Relaxed structures: amorphous Ge16Sb9Se45S30

A learned potential made each cell by melting and quenching, and DFT then relaxed it at 0 K.

A cell of the glass, with its volume free (Ge16S29Sb8Se44), relaxed in r2SCAN+rVV10:
97
Lattice="14.1347 0 0 0 14.1347 0 0 0 14.1347" pbc="T T T"
Ge 5.259 1.103 0.111
Se 11.658 3.994 0.125
Se 2.831 10.607 0.103
Sb 8.273 13 0.172
S 9.853 0.797 0.464
Ge 5.32 4.178 0.5
Ge 0.953 11.917 0.735
Se 11.166 7.776 0.777
Sb 9.135 9.361 1.018
Ge 5.781 7.613 1.109
Se 11.546 11.75 1.265
Ge 13.421 3.049 1.422
Se 3.935 2.493 1.505
S 6.283 13.802 1.467
Se 9.962 4.327 1.695
Sb 8.446 2.183 1.814
Se 13.44 10.644 1.979
Se 6.191 5.518 2.225
Se 1.989 13.488 2.22
Ge 3.314 10.041 2.323
S 0.547 4.608 2.473
Se 5.62 9.455 2.62
S 2.146 8.179 2.811
Se 12.64 1.42 2.967
Se 8.781 8.545 3.526
Se 2.515 11.798 3.779
Se 8.745 12.5 3.778
Se 9.577 0.697 4.104
Se 12.076 3.088 4.549
Se 10.734 9.387 4.508
Ge 0.185 3.851 4.563
S 3.855 4.448 4.74
Se 1.694 2.002 4.804
S 7.644 3.547 4.754
Se 12.084 7.476 4.811
Se 2.517 8.038 4.983
Se 5.082 0.903 5.204
S 6.422 6.787 5.206
Ge 5.513 3.219 5.615
Ge 4.304 6.508 5.568
Se 7.484 12.004 5.645
S 8.594 1.985 5.687
Se 0.331 0.558 6.034
Se 10.648 5.997 5.965
Se 0.349 5.522 6.215
Se 11.402 12.421 6.598
Sb 7.693 8.534 6.796
S 5.541 9.674 7.277
S 0.528 11.39 7.29
Ge 9.161 12.007 7.428
Se 5.107 0.222 7.462
Se 11.691 0.421 7.622
S 2.6 2.935 7.786
Se 3.428 6.548 7.813
Se 5.844 3.961 7.854
Sb 13.126 4.036 7.916
S 3.186 13.417 7.88
Ge 1.614 0.927 8.025
Se 8.174 3.811 8.051
Se 11.307 5.902 8.202
Sb 12.861 10 8.242
Ge 5.136 7.93 8.649
Sb 2.216 10.104 8.559
Se 8.541 13.985 8.621
S 7.18 7.072 8.743
Se 9.184 10.094 8.718
Se 0.502 8.263 9.078
S 10.561 0.088 9.459
Se 5.6 11.911 9.808
S 0.36 0.996 9.927
Se 3.351 3.059 9.883
S 8.167 2.811 10.076
S 14.048 4.721 10.079
S 12.556 11.42 10.284
Ge 1.139 2.958 10.706
S 4.522 8.472 10.703
S 2.177 11.383 10.7
Se 9.473 7.275 10.918
Sb 6.652 9.794 10.988
S 9.719 3.616 11.068
S 11.604 7.772 11.125
Ge 0.189 11.079 11.582
Ge 5.755 12.856 11.935
S 7.705 13.952 12.138
Se 9.026 5.383 12.252
S 4.131 0.147 12.58
Se 4.624 5.572 12.83
Se 0.154 9.015 12.8
Se 1.673 3.248 13.027
Ge 11.948 8.917 13.017
S 0.119 12.838 13.036
Se 11.054 11.167 13.084
Se 6.026 10.921 13.284
S 6.71 2.736 13.543
S 7.523 7.865 13.884
S 3.902 7.263 14.046
S 0.462 1.766 14.132

A cell of the glass, with its volume free (Ge16S31Sb10Se46), relaxed in r2SCAN+rVV10:
103
Lattice="14.4373 0 0 0 14.4373 0 0 0 14.4373" pbc="T T T"
Se 4.466 7.979 0.017
S 12.565 9.77 0.034
Se 4.444 1.529 0.131
Sb 0.575 10.261 0.219
Sb 2.62 3.347 0.615
Se 4.164 10.221 0.726
Sb 9.485 13.734 0.865
Se 5.554 4.978 1.292
Ge 7.594 3.796 1.54
Se 1.382 8.129 1.632
Se 7.459 12.329 1.657
Se 11.885 4.078 1.829
Se 9.099 8.854 1.751
S 10.977 12.141 2.043
Se 0.241 11.928 2.154
Sb 2.598 13.091 2.17
Se 7.116 1.587 2.315
Se 1.298 0.912 2.464
Sb 11.173 7.563 2.716
Ge 9.157 11.019 2.69
Se 0.647 4.24 2.86
S 8.681 5.232 2.854
Sb 6.646 6.702 2.931
Se 4.276 10.033 3.032
S 12.995 4.927 3.514
Se 2.05 9.114 3.581
S 12.542 9.307 3.855
Se 2.079 5.602 4.051
S 10.11 1.119 4.156
S 4.35 2.502 4.182
Ge 2.642 1.096 4.418
Ge 7.945 1.444 4.533
S 3.266 13.397 4.553
S 5.776 5.419 4.879
S 8.928 10.922 4.883
Se 13.152 0.455 4.987
Se 10.435 6.762 5.139
Sb 11.224 11.685 5.453
S 6.973 14.137 5.54
Se 0.15 11.578 5.727
Sb 3.244 3.97 5.806
Ge 12.053 8.318 5.828
Ge 11.082 0.681 6.146
S 1.582 2.156 6.062
S 7.609 2.944 6.142
Se 3.626 9.505 6.449
Se 0.124 13.847 6.492
Se 13.762 5.061 6.584
S 7.043 8.402 6.646
Ge 5.741 6.591 6.776
Se 14.087 7.397 6.769
Se 3.411 7.24 7.011
Ge 6.867 1.139 7.244
S 11.403 9.932 7.222
S 10.491 13.303 7.258
S 10.706 2.433 7.501
Ge 5.614 9.699 7.826
Sb 0.505 10.446 8.05
S 4.887 1.453 8.242
Se 6.608 11.821 8.265
S 2.729 11.559 8.455
Se 6.337 5.258 8.628
Ge 14.036 4.514 8.857
S 13.983 2.264 9.007
S 8.003 0.541 9.088
Se 13.504 12.23 9.297
Ge 11.796 1.9 9.368
Se 8.42 10.869 9.353
Se 1.838 5.07 9.541
Se 2.308 13.436 9.535
Se 11.298 7.113 9.599
S 5.229 8.726 9.794
Sb 7.295 7.402 9.954
Ge 6.106 1.133 10.109
S 12.445 5.367 10.283
S 11.353 14.321 10.262
Se 12.334 9.001 10.575
S 2.853 1.765 10.86
Se 1.707 8.476 11.054
Se 10.977 3.048 11.276
S 13.941 11.722 11.402
Se 6.275 3.082 11.459
Ge 1.957 3.727 11.503
Se 7.517 10.231 11.541
Ge 1.697 12.28 11.51
Se 5.513 13.826 11.615
Se 2.951 10.265 11.896
Se 11.259 0.856 12.282
Se 6.629 6.331 12.301
Se 14.27 3.229 12.385
Ge 3.672 0.575 12.58
Se 0.556 7.379 12.821
Ge 12.716 8.244 12.841
Se 9.7 12.863 12.819
Se 9.411 10.506 12.863
Se 7.734 1.871 12.951
S 3.095 4.784 13.072
S 2.162 13.51 13.315
S 11.2 6.648 13.364
S 6.631 7.974 13.751
Se 8.917 3.581 13.989
S 0.672 2.121 14.091
Se 12.547 5.032 14.191

A cell of the glass, with its volume free (Ge16S29Sb8Se44), relaxed in r2SCAN+rVV10:
97
Lattice="14.2828 0 0 0 14.2828 0 0 0 14.2828" pbc="T T T"
Se 12.755 0.359 0.011
Se 5.543 0.831 0.131
Se 1.886 4.844 0.24
Ge 0.343 8.944 0.255
S 9.319 14.183 0.778
Se 10.908 1.365 1.117
S 2.34 9.467 1.065
S 8.995 10.928 1.191
S 2.321 1.536 1.569
S 13.732 7.361 1.592
Se 4.928 4.478 1.713
Ge 4.448 2.147 1.796
Se 5.485 12.175 1.901
Se 5.543 9.828 1.995
Ge 1.37 3.517 2.151
Se 7.358 6.875 2.152
Ge 9.908 12.654 2.347
Se 13.342 3.221 2.604
Se 12.235 12.507 2.629
Se 11.035 6.122 2.715
Sb 7.973 9.322 2.711
S 2.213 12.465 2.948
Se 10.776 8.414 3.09
Ge 1.885 10.222 3.145
S 8.297 3.577 3.599
Ge 8.859 5.718 3.619
S 4.127 12.682 3.582
Ge 6.044 3.855 3.717
S 5.296 1.759 3.86
S 14.156 9.813 4.027
S 2.133 4.129 4.116
S 9.249 13.285 4.34
Sb 11.637 14.258 4.518
Se 3.26 9.053 4.652
Se 0.451 0.594 4.813
Sb 14.243 3.176 5.095
S 8.143 9.853 5.082
S 5.56 5.468 5.162
Ge 9.892 8.464 5.373
Sb 0.962 8.142 5.509
Se 9.16 6.3 5.913
S 12.296 12.624 6.273
S 3.421 0.399 6.709
S 11.826 2.381 6.657
Se 7.193 1.015 6.8
Se 5.114 11.784 6.814
S 1.397 11.933 6.814
Ge 14.224 13.627 6.799
Se 11.622 9.024 6.913
Sb 6.658 4.613 7.207
Se 4.947 8.128 7.2
Se 1.018 3.55 7.74
Ge 5.036 1.439 7.762
Se 6.207 10.066 7.905
S 9.435 12.265 7.902
S 4.572 3.589 7.957
Se 0.701 9.141 7.971
Ge 13.211 2.438 8.31
Sb 3.199 12.775 8.334
Se 10.935 7.545 8.565
Se 6 6.695 8.716
S 0.336 7.101 8.746
Se 14.181 0.3 8.972
Ge 7.459 0.341 9.056
Se 2.51 6.473 9.097
Se 11.405 12.537 9.187
S 7.987 12.43 9.27
S 5.35 0.527 9.815
Se 1.941 2.809 9.815
Se 9.744 9.205 9.876
Se 3.296 10.031 9.983
Se 12.28 3.722 10.053
Se 8.963 1.789 10.152
Se 2.27 5.011 10.835
S 5.199 10.84 10.914
S 8.779 5.824 11.026
S 10.665 13.004 11.124
Se 1.673 11.023 11.486
Se 5.724 3.639 11.621
Ge 9.236 7.859 11.781
Sb 12.118 9.797 12.014
Sb 13.823 3.161 12.061
Se 8.458 0.739 12.187
S 12.514 1.085 12.24
Se 10.016 11.289 12.433
Se 2.925 12.731 12.43
Ge 7.175 5.263 12.505
Se 0.563 7.637 12.56
Se 5.889 7.234 12.809
Se 4.706 11.247 12.992
S 7.565 8.648 13.078
Ge 6.945 2.306 13.174
S 10.967 7.954 13.176
Se 12.299 4.611 13.656
Se 8.223 4.031 14.236
Ge 14.123 5.983 14.165
Se 13.248 10.796 14.176

A cell of the glass, with its volume free (Ge16S31Sb10Se46), relaxed in r2SCAN+rVV10:
103
Lattice="14.5997 0 0 0 14.5997 0 0 0 14.5997" pbc="T T T"
Ge 5.449 9.541 0.119
Sb 2.619 2.307 0.288
Ge 9.814 2.405 0.265
S 2.764 14.419 0.278
Se 7.299 12.743 0.4
S 10.379 0.249 0.479
Se 0.913 5.601 0.619
Se 0.837 10.947 0.578
Ge 8.616 10.773 0.7
S 11.521 3.717 0.78
Sb 12.869 11.392 0.979
Se 12.933 8.79 1.201
Se 7.394 8.848 1.306
S 4.173 10.979 1.327
S 10.859 7.999 1.405
Se 13.89 0.855 1.592
Se 7.925 2.505 1.656
Ge 5.781 12.298 2.144
Se 2.302 6.682 2.198
S 9.957 11.373 2.374
Ge 3.13 14.593 2.448
Ge 12.479 2.569 2.474
Sb 9.141 0.388 2.596
Se 2.692 2.257 2.903
S 5.313 14.36 2.862
S 13.274 11.687 3.4
Se 13.661 4.399 3.492
S 2.02 12.971 3.517
S 12.418 13.585 3.638
S 0.939 7.306 3.827
Se 1.128 9.505 3.942
Se 10.913 1.765 4.075
Ge 8.729 10.952 4.186
Se 6.383 11.268 4.208
Se 11.352 8.882 4.657
Se 4.477 5.935 4.763
Se 4.97 8.218 4.773
Se 9.028 8.705 4.888
Ge 2.911 9.253 5.496
Se 9.723 12.618 5.521
S 0.502 1.079 5.608
Ge 13.413 14.21 5.58
Se 13.385 3.783 5.728
Sb 1.928 13.681 5.873
S 4.258 0.49 6.183
Se 11.322 4.792 6.318
S 14.462 12.384 6.325
S 3.63 11.219 6.409
Se 12.04 9.484 6.811
Se 2.814 3.672 6.88
Ge 4.816 4.991 6.935
Se 7.95 5.978 6.897
S 11.733 0.215 6.962
Se 6.922 3.857 7.02
S 2.131 8.241 7.336
Se 13.273 7.602 7.418
Sb 7.929 12.358 7.353
Se 7.892 0.312 8.035
S 4.413 0.728 8.09
S 11.876 6.026 8.067
Sb 3.281 10.031 8.572
S 9.981 11.848 8.559
Se 3.135 2.514 8.845
S 4.769 6.218 8.796
S 12.487 14.196 8.788
S 14.024 2.912 8.927
Ge 6.971 6.75 8.937
Se 2.001 13.534 9.099
Se 1.087 11.396 9.213
Se 7.005 9.017 9.448
S 10.437 2.69 9.518
Ge 12.391 1.599 9.724
S 0.509 6.299 9.923
Se 5.786 12.425 10.035
Ge 7.223 14.348 10.249
Ge 14.168 4.389 10.607
Se 11.101 8.507 10.602
Se 9.402 11.653 10.66
Se 8.018 5.618 10.752
Ge 3.721 13.251 10.819
Se 12.39 10.412 10.944
S 3.911 0.829 11.378
Sb 5.193 8.446 11.527
Se 9.158 13.861 11.528
S 14.383 9.457 11.577
Ge 10.971 3.134 11.65
Se 6.054 1.224 11.757
Se 1.431 3.622 11.918
Se 12.264 5.103 11.855
Sb 2.044 6.144 11.855
S 12.44 1.459 11.958
Se 13.805 13.326 12.227
Se 3.205 11.493 12.335
Se 6.383 6.29 12.394
Sb 9.255 8.417 12.516
Sb 0.633 11.463 12.704
S 9.092 3.036 12.836
S 6.242 10.333 12.775
S 0.376 6.931 13.532
Se 10.161 10.649 13.548
Se 4.131 7.745 14.096
Se 10.448 6.789 14.234
Se 0.058 2.309 14.497

A cell of the glass, with its volume free (Ge16S29Sb8Se44), relaxed in r2SCAN+rVV10:
97
Lattice="14.2518 0 0 0 14.2518 0 0 0 14.2518" pbc="T T T"
S 10.644 11.806 0.127
Se 6.825 13.362 0.126
Se 3.861 5.159 0.181
S 13.724 13.757 0.2
S 1.365 2.596 0.268
Se 12.62 6.731 0.778
Ge 4.579 13.681 0.892
Sb 5.827 9.154 1.004
Se 14.2 10.441 1.019
Se 10.194 4.543 1.507
Se 8.827 2.648 1.725
Se 8.2 9.916 1.721
S 9.006 6.373 1.824
Se 3.614 11.743 1.844
Ge 7.971 12.258 1.894
S 10.166 12.813 1.879
Ge 13.57 8.446 2.066
Se 4.18 1.263 2.385
Se 6.068 6.997 2.429
S 2.08 0.687 2.793
Se 6.078 3.988 3.278
S 0.606 7.059 3.294
Se 3.957 7.177 3.571
Ge 2.619 12.961 3.649
S 11.974 2.426 3.685
Sb 9.739 1.383 3.832
S 12.425 9.307 3.825
S 7.053 12.963 3.814
Sb 9.59 7.505 4.028
Se 13.229 0.692 4.236
S 0.928 11.786 4.517
Ge 4.377 5.067 4.607
S 6.572 2.382 4.742
Se 11.432 5.807 4.71
Ge 13.184 7.416 4.763
Se 2.395 3.775 4.886
Se 2.211 10.013 4.898
Se 5.927 9.924 5.043
S 7.487 11.502 5.162
S 4.048 13.271 5.33
Se 7.768 6.248 5.37
Se 8.535 2.872 5.619
Ge 4.078 11.146 5.981
Se 14.247 1.27 6.264
Se 11.316 13.065 6.266
S 14.003 7.502 6.811
Se 5.02 5.174 6.903
Sb 13.729 5.023 7.03
Ge 3.155 3.713 7.156
Se 7.273 0.315 7.449
Se 8.748 6.202 7.506
S 10.634 11.653 7.872
Se 3.66 1.551 7.99
Sb 12.708 0.092 8.054
Se 3.897 11.586 8.299
Sb 2.971 7.714 8.49
Se 7.212 7.68 8.541
Se 1.473 4.512 8.604
Se 0.212 12.5 8.56
Se 7.376 12.5 8.569
S 10.073 2.786 8.68
Ge 5.853 1.545 8.93
S 8.415 9.434 9.002
Se 12.339 5.54 9.145
S 9.482 12.606 9.244
S 6.537 3.605 9.449
Se 4.506 9.613 9.429
Se 11.945 3.307 9.745
S 0.947 8.049 9.887
Se 4.085 6.455 10.497
S 5.709 0.207 10.717
Sb 8.65 3.213 10.669
Se 8.837 5.832 10.928
Ge 14.215 12.75 10.89
Se 0.481 0.837 11.095
Se 9.045 9.427 11.14
S 3.323 2.944 11.328
S 12.106 12.239 11.399
Ge 1.991 6.956 11.504
S 12.896 8.763 11.927
Se 1.544 11.355 11.943
S 0.731 5.163 12.053
Se 10.857 5.772 12.196
Se 6.982 9.867 12.152
Ge 4.659 1.435 12.263
Se 10.698 1.119 12.776
Ge 2.32 3.964 13.039
Ge 0.347 9.637 13.065
S 6.527 7.971 13.214
S 3.47 14.051 13.242
Ge 14.159 1.402 13.329
Se 5.812 4.569 13.256
Ge 11.849 13.352 13.313
Sb 11.035 8.045 13.46
Se 2.19 8.203 13.518
Se 12.203 2.7 13.636
S 6.142 2.44 13.674

A cell of the glass, with its volume free (Ge16S31Sb10Se46), relaxed in r2SCAN+rVV10:
103
Lattice="14.6014 0 0 0 14.6014 0 0 0 14.6014" pbc="T T T"
S 1.02 1.252 0.143
Se 10.826 12.36 0.11
Ge 4.627 13.656 0.059
Ge 12.422 3.154 0.156
Sb 7.18 6.477 0.71
Sb 1.24 7.374 0.829
Se 4.753 1.294 0.864
S 2.841 4.466 0.896
Ge 1.382 13.876 1.141
Se 11.987 1.102 1.196
S 5.587 12.119 1.368
Ge 1.202 3.052 1.48
Se 13.836 4.4 1.607
Se 13.993 12.696 1.554
Se 7.442 13.181 1.825
Se 9.912 4.455 1.969
S 3.173 8.084 2.227
Se 8.077 2.923 2.442
S 7.872 9.178 2.429
S 13.452 9.241 2.61
Se 5.751 5.657 2.761
S 2.665 13.601 2.936
Ge 3.695 0.984 2.97
Sb 0.497 10.997 3.191
Se 2.082 2.6 3.643
S 7.263 4.394 3.822
S 10.817 7.208 3.765
Sb 5.949 9.007 4.032
Se 2.54 7.267 4.204
Ge 9.168 8.677 4.183
Ge 12.146 8.899 4.39
S 10.912 14.172 4.45
S 13.22 2.552 4.518
S 5.176 0.747 4.623
Se 10.498 10.551 4.806
Se 6.343 11.498 4.876
S 11.931 3.946 5.246
Se 0.127 14.069 5.219
Ge 12.646 0.554 5.43
Se 14.062 11.826 5.475
S 2.298 8.953 5.599
Se 7.566 7.844 5.693
Se 4.729 2.481 5.965
Se 8.859 2.321 6.104
Se 14.329 6.465 6.206
Se 13.238 8.525 6.469
Se 3.241 12.833 6.533
S 4.1 9.003 6.635
Sb 9.794 14.532 6.636
Ge 4.879 11.148 6.667
Se 4.926 5.46 6.934
Se 12.846 4.839 7.047
Se 1.308 2.907 7.228
S 11.961 0.619 7.548
S 6.874 4.591 7.577
Se 3.397 1.857 7.787
Se 9.646 3.286 8.106
Se 6.347 0.106 8.184
S 7.331 12.744 8.295
Se 9.609 7.303 8.377
Se 1.07 10.303 8.598
Ge 2.043 12.458 8.559
Se 5.952 11.097 8.818
S 0.368 13.887 8.861
Ge 7.662 6.136 9.027
Se 2.247 7.126 8.95
Ge 4.35 6.129 9.131
S 6.012 7.64 9.394
Sb 0.113 2.436 9.513
Se 9.304 1.586 9.723
Se 7.009 1.374 10.054
Sb 2.881 9.336 10.147
S 0.382 4.798 10.165
Se 12.756 8.228 10.228
Ge 10.799 6.931 10.398
S 3.221 12.714 10.441
S 4.449 4.579 10.723
S 11.323 4.779 10.713
Se 2.155 1.77 10.967
S 8.018 5.084 10.962
Se 11.989 12.497 11.059
Sb 1.208 13.966 11.24
Se 12.353 0.066 11.803
Sb 13.411 5.231 11.952
Ge 6.06 5.514 11.983
Se 1.335 8.249 11.979
Se 13.736 11.409 12.258
Se 9.66 7.605 12.405
Se 5.796 7.885 12.382
S 10.271 9.727 12.526
Se 5.873 13.828 12.623
Sb 12.634 9.107 12.726
Se 7.207 11.91 12.743
S 13.415 2.883 12.788
S 8.982 0.517 13.533
Se 2.276 5.679 13.719
Ge 11.126 14.566 13.904
Se 6.326 4.334 13.962
Se 1.631 9.517 13.971
S 2.58 12.898 14.089
Ge 8.584 13.046 14.316
S 10.52 4.339 14.47
S 5.295 7.858 14.555
